Relaxed point defects in PrIr3B2 (P6/mmm)

Each is one defect in a periodic cell, named by the atoms that it adds and removes. Nearby atoms may have rearranged, and its site needn't be the most stable one. Unless it was free, the lattice is the bulk crystal's, which may come from another functional.

One interstitial H atom (B4HIr6Pr2), relaxed in r2SCAN with the lattice free:
13
Lattice="2.7454 4.7479 0.0001 2.7391 -4.7442 -0.0001 0 0.0001 -6.5237" pbc="T T T"
Pr 2.757 -4.696 -6.521
H 1.388 -2.324 -6.521
B 2.868 -1.469 -6.521
B 2.652 1.569 -6.521
Ir 4.13 -2.322 -4.916
Ir 2.76 0.05 -4.916
Ir 1.388 -2.324 -4.731
Pr 2.757 -4.696 -3.259
B 2.802 -1.507 -3.259
B 2.719 1.608 -3.259
Ir 1.388 -2.324 -1.787
Ir 4.13 -2.322 -1.602
Ir 2.76 0.05 -1.602
